Relaxed structures: R-3m YOF(0001) on P63/mmc BaAgSb(0001)

7 cells of YOF(0001) on 4 of BaAgSb(0001), with [1-540] along [11-20]; the film is strained by −3.3% and −3.3% in the plane and +3.5% along its normal. The learned potential PET-MAD placed the film on the substrate, for up to three pairs of terminations. DFT then relaxed up to 6 Å on each side of the interface, with the rest of the substrate held and the rest of the film rigid, and the same atoms of each slab alone.

The strained slab of R-3m YOF(0001) alone (42 F, 42 O and 42 Y atoms), relaxed in r2SCAN+rVV10:
126
Lattice="-9.6881 0 0 4.8441 -8.3902 0 0 0 32" pbc="T T F"
F -4.657 -8.139 6.92
F -1.197 -6.94 6.92
F 2.263 -5.742 6.921
F -3.965 -4.543 6.921
F -0.505 -3.344 6.92
F -6.733 -2.146 6.92
F -3.273 -0.948 6.921
Y 0.879 -7.34 8.05
Y -5.349 -6.141 8.05
Y -1.889 -4.943 8.05
Y 1.571 -3.744 8.049
Y -4.657 -2.545 8.049
Y -1.197 -1.347 8.049
Y -7.425 -0.148 8.05
O 2.955 -7.739 8.664
O -3.273 -6.541 8.665
O 0.187 -5.342 8.664
O -6.041 -4.144 8.664
O -2.581 -2.945 8.665
O 0.879 -1.746 8.664
O -5.349 -0.548 8.664
O 0.879 -7.34 10.354
O -5.349 -6.141 10.354
O -1.889 -4.943 10.354
O 1.571 -3.744 10.354
O -4.657 -2.545 10.354
O -1.197 -1.347 10.354
O -7.425 -0.148 10.354
Y 2.955 -7.739 10.966
Y -3.273 -6.541 10.966
Y 0.187 -5.342 10.966
Y -6.041 -4.143 10.966
Y -2.581 -2.945 10.966
Y 0.879 -1.746 10.967
Y -5.349 -0.547 10.966
F -4.657 -8.139 12.067
F -1.197 -6.94 12.066
F 2.263 -5.742 12.066
F -3.965 -4.543 12.066
F -0.505 -3.344 12.067
F -6.733 -2.146 12.067
F -3.273 -0.947 12.066
F 2.955 -7.74 13.447
F -3.273 -6.541 13.447
F 0.187 -5.342 13.447
F -6.041 -4.144 13.447
F -2.581 -2.945 13.447
F 0.879 -1.747 13.447
F -5.349 -0.548 13.447
Y -4.658 -8.139 14.548
Y -1.197 -6.941 14.548
Y 2.263 -5.742 14.548
Y -3.966 -4.544 14.548
Y -0.505 -3.345 14.548
Y -6.734 -2.147 14.548
Y -3.273 -0.948 14.548
O 0.879 -7.341 15.151
O -5.349 -6.142 15.151
O -1.889 -4.944 15.151
O 1.571 -3.745 15.151
O -4.657 -2.546 15.151
O -1.197 -1.348 15.151
O -7.425 -0.149 15.151
O -4.658 -8.139 16.875
O -1.198 -6.941 16.875
O 2.262 -5.742 16.875
O -3.966 -4.543 16.875
O -0.506 -3.345 16.875
O -6.734 -2.146 16.875
O -3.274 -0.948 16.875
Y 0.878 -7.34 17.481
Y -5.35 -6.141 17.481
Y -1.889 -4.943 17.481
Y 1.571 -3.744 17.481
Y -4.658 -2.546 17.481
Y -1.198 -1.347 17.481
Y -7.426 -0.148 17.481
F 2.955 -7.74 18.581
F -3.273 -6.541 18.581
F 0.187 -5.343 18.581
F -6.041 -4.144 18.581
F -2.581 -2.945 18.581
F 0.879 -1.747 18.581
F -5.349 -0.548 18.581
F 0.879 -7.34 19.942
F -5.349 -6.141 19.942
F -1.889 -4.943 19.942
F 1.571 -3.744 19.942
F -4.657 -2.546 19.942
F -1.197 -1.347 19.942
F -7.425 -0.148 19.942
Y 2.954 -7.739 21.054
Y -3.274 -6.541 21.054
Y 0.186 -5.342 21.054
Y -6.042 -4.143 21.054
Y -2.582 -2.945 21.054
Y 0.878 -1.746 21.054
Y -5.35 -0.548 21.054
O -4.657 -8.139 21.661
O -1.197 -6.94 21.661
O 2.263 -5.742 21.661
O -3.965 -4.543 21.661
O -0.505 -3.344 21.661
O -6.733 -2.146 21.661
O -3.273 -0.947 21.661
O 2.956 -7.739 23.356
O -3.272 -6.54 23.356
O 0.188 -5.342 23.356
O -6.04 -4.143 23.356
O -2.58 -2.945 23.356
O 0.88 -1.746 23.356
O -5.348 -0.547 23.356
Y -4.657 -8.138 23.975
Y -1.197 -6.94 23.975
Y 2.263 -5.741 23.975
Y -3.965 -4.543 23.975
Y -0.505 -3.344 23.975
Y -6.733 -2.145 23.975
Y -3.273 -0.947 23.975
F 0.878 -7.337 25.105
F -5.35 -6.139 25.105
F -1.89 -4.94 25.105
F 1.57 -3.742 25.105
F -4.658 -2.543 25.105
F -1.198 -1.344 25.105
F -7.426 -0.146 25.105
